Relaxed structures from a DFT study of interstitial H near the interface of Si3N4 on Si(001)

They can include metastable forms and reference structures, such as a clean host or a free molecule. Learned potentials proposed many of the starting structures, and made any amorphous part.

A periodic cell (H37N144Si326, charge +1), relaxed in HSE06:
507
Lattice="11.5491 11.5491 0 -11.5491 11.5491 0 0.5542 0.4135 28.1478" pbc="T T T"
Si -4.989 8.942 0.035
Si 6.557 8.942 0.035
N -4.683 15.078 0.034
N 6.871 15.078 0.04
N -0.134 5.009 0.103
N -5.002 10.63 0.119
N 6.548 10.629 0.121
N -0.138 16.554 0.114
H 0.094 5.983 0.255
H 0.092 17.528 0.264
N -7.504 15.494 0.461
N 4.047 15.491 0.474
N -7.394 11.774 0.57
N 4.155 11.763 0.575
Si -1.839 11.998 0.803
Si 9.707 12.002 0.806
Si -1.618 4.546 0.981
Si -1.828 8.468 0.964
Si -1.624 16.095 0.988
Si -1.833 20.02 0.966
Si 2.491 3.466 1.143
Si -9.001 11.521 1.236
Si 2.548 11.517 1.241
Si 2.493 15.01 1.151
Si -5.904 15.35 1.214
Si 5.648 15.349 1.219
Si 2.821 7.723 1.353
Si -5.908 11.409 1.41
Si 5.642 11.407 1.413
Si 2.821 19.271 1.35
Si -6.334 7.83 1.558
Si 5.215 7.831 1.56
Si -1.583 2.363 2.223
Si -1.583 13.91 2.223
Si 2.13 5.658 2.349
Si -1.772 6.384 2.371
Si 2.129 17.206 2.351
Si -1.775 17.936 2.375
Si -5.657 5.805 2.514
Si -1.913 10.2 2.485
Si 9.631 10.203 2.487
Si -5.66 17.353 2.513
Si -9.382 9.64 2.583
Si 2.167 9.639 2.589
Si -5.558 13.462 2.576
Si 5.992 13.461 2.579
Si -9.278 13.356 2.704
Si 2.272 13.352 2.71
Si -5.831 9.678 2.933
Si 5.719 9.677 2.937
Si 0.188 6.05 3.701
Si -3.515 13.706 3.728
Si 8.035 13.706 3.729
Si 0.186 17.6 3.702
Si 0.204 2.147 3.79
Si -3.668 6.048 3.772
Si 0.101 9.882 3.773
Si 0.204 13.695 3.792
Si -3.672 17.597 3.773
Si 0.1 21.431 3.77
Si 3.97 5.768 3.889
Si 3.971 17.316 3.888
Si -3.722 9.847 3.955
Si 7.826 9.848 3.959
Si -7.401 13.477 4.058
Si 4.149 13.475 4.062
Si -7.706 9.734 4.225
Si 3.844 9.734 4.228
Si -3.62 4.077 5.119
Si 0.182 4.107 5.113
Si 0.172 7.921 5.141
Si -3.621 15.625 5.119
Si 0.181 15.656 5.113
Si 0.166 19.472 5.141
Si 0.164 0.222 5.197
Si -3.692 7.883 5.24
Si 7.85 7.882 5.242
Si -3.654 11.815 5.231
Si 0.165 11.772 5.2
Si 7.893 11.817 5.234
Si 3.951 7.696 5.319
Si -7.502 15.474 5.304
Si 4.048 15.473 5.305
Si 3.951 19.244 5.314
Si -7.543 11.67 5.498
Si 4.007 11.669 5.503
Si -1.721 4.057 6.519
Si -1.734 7.852 6.549
Si -1.723 15.606 6.519
Si -1.743 19.402 6.55
Si 2.063 4.031 6.564
Si -5.617 7.833 6.594
Si 2.024 7.845 6.614
Si 5.929 7.836 6.602
Si -1.739 11.726 6.607
Si 9.808 11.725 6.607
Si -5.53 15.579 6.562
Si 2.063 15.579 6.564
Si 6.02 15.578 6.562
Si 2.021 19.391 6.608
Si -5.536 11.732 6.688
Si 2.013 11.749 6.694
Si 6.013 11.731 6.693
Si -9.537 11.75 6.69
Si -1.738 2.151 7.92
Si -1.737 5.947 7.939
Si -1.732 9.756 7.948
Si 9.794 9.757 7.949
Si -1.742 13.701 7.92
Si -1.74 17.496 7.939
Si 2.037 2.154 7.987
Si -5.582 5.93 7.959
Si 2.055 5.932 7.962
Si 5.966 5.93 7.963
Si -5.575 9.747 7.968
Si 5.968 9.75 7.981
Si -9.486 9.761 7.968
Si 2.069 9.763 7.98
Si -5.574 13.696 7.981
Si 2.037 13.702 7.988
Si 5.975 13.695 7.983
Si 2.052 17.48 7.96
Si -3.664 5.946 9.313
Si 0.163 5.933 9.34
Si 4.007 5.956 9.29
Si -3.655 9.723 9.324
Si 7.877 9.731 9.349
Si -7.532 9.762 9.292
Si 4.017 9.768 9.314
Si -7.543 13.704 9.294
Si -3.645 13.704 9.319
Si 0.133 13.699 9.349
Si 4.006 13.703 9.296
Si 7.908 13.7 9.317
Si -3.666 17.498 9.315
Si 0.16 17.48 9.338
Si 4.007 17.504 9.285
Si 0.156 21.279 9.338
Si 0.137 2.154 9.352
Si 0.172 9.738 9.36
Si -7.535 11.722 10.573
Si -3.641 11.716 10.572
Si 0.165 11.725 10.624
Si 4.014 11.733 10.595
Si 7.887 11.732 10.6
Si 11.695 11.71 10.599
Si -3.672 4.065 10.715
Si 0.168 4.068 10.75
Si 3.996 4.071 10.685
Si -3.679 7.816 10.742
Si 4.012 7.839 10.713
Si -3.677 15.623 10.724
Si 0.162 15.609 10.742
Si 3.995 15.619 10.681
Si 0.172 19.364 10.75
Si 4.012 19.392 10.698
Si 0.184 7.809 10.761
Si 7.859 7.81 10.756
Si -9.466 11.716 11.909
Si -5.582 11.73 11.869
Si 5.948 11.773 11.918
Si -1.754 11.672 11.961
Si 9.794 11.67 11.961
Si 2.099 11.756 11.953
Si 5.912 15.634 12.042
Si -1.755 4.073 12.09
Si 2.115 4.088 12.109
Si -5.636 7.826 12.101
Si -1.753 7.781 12.11
Si 2.127 7.818 12.148
Si 5.903 7.816 12.127
Si -5.646 15.644 12.056
Si -1.757 15.623 12.092
Si 2.106 15.629 12.094
Si -1.76 19.33 12.112
Si 2.117 19.377 12.123
Si -5.623 13.629 13.231
Si 2.106 2.061 13.28
Si -1.758 9.76 13.349
Si -5.575 9.869 13.275
Si 2.069 9.861 13.329
Si 5.978 9.874 13.276
Si -1.743 13.609 13.264
Si 9.803 13.608 13.26
Si 5.88 13.676 13.311
Si 2.072 21.404 13.329
Si 9.793 9.76 13.352
Si 2.144 13.654 13.352
Si -1.753 5.915 13.596
Si 5.858 5.902 13.622
Si -1.753 17.465 13.599
Si 2.133 17.478 13.6
Si 5.878 17.461 13.56
Si 2.152 5.921 13.66
Si -3.698 13.561 14.521
Si 7.852 13.574 14.523
Si 0.177 2.01 14.582
Si -7.505 10.046 14.574
Si 4.044 10.072 14.554
Si -7.515 13.606 14.612
Si 0.176 13.577 14.59
Si -3.688 9.736 14.673
Si 7.863 9.747 14.679
Si 0.151 9.788 14.708
Si 0.155 21.325 14.71
Si 4.023 13.76 14.788
Si -3.741 5.847 14.921
Si -3.74 17.398 14.937
Si 0.202 5.924 14.998
Si 0.206 17.474 14.988
Si 4.019 17.485 15.107
Si 4.018 6.004 15.245
H -7.526 14.942 15.33
Si -3.695 11.717 15.918
Si 7.848 11.731 15.922
Si -7.44 8.234 15.969
Si 4.112 8.301 15.979
Si 0.091 11.733 16.017
Si 11.634 11.722 16.016
Si 0.183 3.778 16.086
Si -3.784 7.87 16.146
Si 4.012 11.854 16.129
Si -3.718 15.28 16.073
Si 0.153 15.341 16.097
Si 7.867 15.29 16.076
Si 7.774 7.879 16.151
Si 0.27 7.99 16.24
Si -7.537 11.86 16.152
Si 0.284 19.529 16.245
Si 3.991 15.372 16.566
H -1.944 9.818 17.127
H 9.617 9.815 17.13
Si -1.751 3.144 17.281
Si -1.819 8.328 17.307
Si -1.865 12.229 17.282
Si 9.683 12.228 17.284
Si -1.77 14.696 17.287
Si -1.806 19.874 17.31
Si 3.979 4.28 17.409
Si 2.33 8.708 17.378
Si -5.504 11.705 17.388
Si 6.031 11.721 17.387
Si -9.577 11.792 17.401
Si 1.988 11.802 17.394
Si 2.348 20.234 17.395
Si -5.652 8.532 17.458
Si 5.91 8.567 17.451
Si 6.166 14.775 17.646
Si -5.362 14.752 17.698
Si 1.805 14.866 17.731
Si 1.761 3.295 17.775
N -5.471 10.135 18.167
N 6.101 10.155 18.179
N -9.442 10.255 18.254
N 2.102 10.259 18.252
N 1.597 1.635 18.493
N 2.75 7.425 18.51
N -5.235 13.09 18.472
N 6.278 13.115 18.456
N 1.627 13.198 18.475
N 2.768 18.988 18.543
N -5.905 7.382 18.734
N 5.626 7.39 18.707
H -5.176 6.68 18.806
N -1.762 3.991 18.87
N 1.272 4.538 18.94
H 6.407 6.775 18.902
H 0.018 7.197 18.859
H -4.745 10.094 18.89
H 6.86 10.123 18.87
N -1.731 15.538 18.878
N 6.643 15.889 18.945
N 1.34 16.077 18.943
H 0.038 18.749 18.887
N -4.852 15.886 18.962
N 4.005 5.044 19.243
Si 4.156 6.861 19.363
N -0.415 9.887 19.434
Si -1.613 11.155 19.398
Si 9.935 11.152 19.402
N 4.017 16.651 19.432
Si 4.173 18.385 19.408
N -0.41 21.439 19.437
Si 1.335 7.342 19.507
Si 1.358 18.887 19.536
Si -1.729 8.719 19.618
Si -1.715 20.262 19.62
Si -3.337 4.068 19.674
Si -3.286 15.614 19.696
Si -0.265 4.242 19.77
Si 1.244 10.159 19.782
Si -0.205 15.793 19.764
Si 1.25 21.701 19.79
Si 0.795 12.918 20.044
Si 0.771 1.361 20.064
N -2.788 10.082 20.128
N 8.762 10.071 20.122
Si 2.4 4.888 20.248
N -0.864 12.418 20.215
N 10.667 12.414 20.238
Si -5.103 13.227 20.23
Si 6.413 13.25 20.217
Si -6.141 15.819 20.168
Si 5.365 15.854 20.192
Si 2.474 16.449 20.265
H -1.48 13.195 20.422
N 1.637 8.729 20.518
H 10.043 13.184 20.453
N 1.641 20.284 20.545
N -3.71 14.174 20.633
N 7.821 14.178 20.619
N 0.505 2.931 20.658
N -6.431 14.243 20.689
N 5.104 14.259 20.705
N 0.517 14.473 20.661
N 1.719 6.335 20.788
N -9.953 11.536 20.81
N 1.605 11.536 20.8
N 1.744 17.886 20.815
H -7.534 10.254 20.881
H 4.023 10.289 20.865
N -2.249 7.766 20.988
H 6.168 8.735 20.981
N -2.24 19.31 20.991
N -3.157 5.052 21.086
N 4.119 7.116 21.122
H -5.408 8.663 21.053
N -3.143 16.6 21.107
N 4.155 18.721 21.182
N -0.609 5.064 21.277
N -0.59 16.609 21.272
Si 2.558 7.72 21.507
N -5.54 12.111 21.51
N 5.997 12.122 21.505
H -5.024 17.34 21.542
Si 2.579 19.273 21.53
H -5.027 5.791 21.601
Si -3.186 9.222 21.606
Si 8.369 9.221 21.606
N -5.788 16.679 21.594
N 3.111 4.373 21.745
Si -1.961 6.156 21.691
N -4.911 9.229 21.737
N 6.64 9.236 21.729
N 5.782 16.656 21.663
Si -1.933 17.704 21.699
N 3.096 15.929 21.811
N -7.545 10.408 21.889
N 4.003 10.404 21.878
Si -0.302 3.488 22.05
Si -0.286 15.033 22.049
Si -3.221 15.136 22.011
Si 8.305 15.142 21.995
Si 4.277 5.696 22.19
Si -8.888 11.474 22.229
Si 2.664 11.479 22.226
Si -6.65 13.332 22.156
Si 4.893 13.348 22.162
Si 4.286 17.254 22.213
Si -5.835 10.572 22.301
Si 5.715 10.585 22.293
N -8.367 13.128 22.341
N -1.762 2.767 22.373
N 3.179 13.128 22.362
N -1.747 14.316 22.388
H 0.048 8.758 22.496
H 0.055 20.294 22.488
Si 2.515 3.106 22.805
H -0.523 11.583 22.811
H 11.025 11.569 22.81
Si 2.514 14.66 22.836
N -0.234 7.955 23.043
N -0.235 19.504 23.049
N 2.424 8.075 23.095
N 2.414 19.632 23.116
N 0.838 3.056 23.206
N -2.565 9.542 23.231
N 8.981 9.541 23.233
N 0.834 14.596 23.221
N -2.264 6.422 23.42
N -2.252 17.968 23.427
N -3.537 15.353 23.713
N 8.01 15.358 23.705
Si -1.723 8.084 23.829
N -9.448 10.848 23.801
N 2.1 10.839 23.792
N -0.651 11.531 23.819
N 10.896 11.531 23.818
N -6.098 13.571 23.809
N 5.447 13.577 23.82
Si -1.721 19.635 23.834
N 4.236 5.938 23.887
Si 1.118 7.425 23.926
N -3.314 12.491 23.867
N 8.232 12.494 23.87
Si -2.425 13.956 23.914
Si 9.116 13.961 23.903
N 4.225 17.494 23.918
Si 1.114 18.978 23.941
N -5.481 10.817 24.007
N 6.067 10.819 24.001
N 1.384 5.784 24.077
N 1.372 17.338 24.11
H 4.441 7.93 24.233
Si -2.309 11.078 24.188
Si 9.236 11.081 24.189
N 3.106 3.528 24.335
Si 2.673 9.253 24.3
H 4.429 19.474 24.254
Si 2.67 20.806 24.314
Si -4.948 12.423 24.449
N 3.09 15.073 24.377
Si -3.152 5.324 24.484
H 0.628 5.269 24.52
Si 6.595 12.427 24.45
Si -3.142 16.872 24.487
H 0.615 16.826 24.553
Si 2.845 5.194 24.737
N -7.246 8.833 24.69
N 4.306 8.831 24.677
Si 0.454 2.753 24.833
Si 0.81 11.544 24.773
Si 0.454 14.297 24.846
Si 2.839 16.746 24.755
Si 0.806 23.097 24.774
N -4.503 6.288 24.895
N -4.497 17.837 24.887
Si 5.502 5.636 25.01
Si 5.496 17.185 25.024
N -1.251 2.528 25.058
N -1.253 14.068 25.077
Si -7.075 14.334 25.058
Si 4.472 14.336 25.075
N 1.411 8.438 25.307
Si -5.983 9.766 25.292
Si 5.566 9.768 25.286
N 1.406 19.998 25.321
N 1.308 1.494 25.526
N -1.443 8.402 25.549
N 1.308 13.034 25.534
N -1.445 19.955 25.553
N -6.316 15.685 25.775
N 5.236 15.685 25.794
N 0.413 4.094 25.893
N -2.738 10.831 25.858
N 8.809 10.832 25.859
N 0.411 15.633 25.912
N -2.425 4.886 26.013
N -2.422 16.436 26.018
N 0.356 10.714 26.143
N 0.346 22.276 26.148
Si -1.228 3.729 26.247
N 6.579 12.548 26.191
N -4.967 12.553 26.189
N -4.562 8.833 26.284
N 6.985 8.833 26.28
Si 0.121 9.041 26.252
N -7.617 13.275 26.305
N 3.934 13.269 26.317
Si -1.229 15.274 26.261
Si 0.115 20.6 26.258
Si -4.775 7.067 26.449
Si 6.773 7.068 26.441
Si -2.724 9.221 26.356
Si 8.822 9.223 26.357
N 2.824 5.328 26.473
N 5.194 6.513 26.55
N -6.791 10.575 26.524
N 4.756 10.568 26.522
N 2.822 16.881 26.496
N 5.197 18.062 26.569
Si -9.232 13.265 26.94
Si 2.318 13.26 26.946
H -7.507 10.036 26.99
H 4.04 10.027 26.985
Si -3.546 11.93 27.038
Si 8.002 11.931 27.038
Si -6.505 12.178 27
Si 5.043 12.17 27.005
Si 4.448 5.055 27.062
Si 4.447 16.606 27.077
Si 1.429 4.569 27.158
Si 1.429 16.114 27.172
H -1.275 3.24 27.626
H -1.289 14.792 27.641
Si -2.959 5.079 27.683
N -3.753 6.579 27.695
Si -2.962 16.63 27.685
N -3.762 18.127 27.692
Si 0.451 11.074 27.823
Si 0.447 22.631 27.827
N 2.075 3.181 27.934
N -2.516 12.866 27.909
N 9.032 12.868 27.907
N 2.076 14.724 27.945
N 0.053 9.251 28.017
N -9.513 11.889 27.996
N 2.037 11.882 28.001
N 0.048 20.809 28.022
H -3.161 7.311 28.074
H 2.995 8.321 28.071
N -2.706 8.995 28.063
N 8.839 8.993 28.063
H -3.789 14.526 28.13
H 7.764 14.525 28.133
H -3.17 18.861 28.071
H 2.996 19.868 28.068
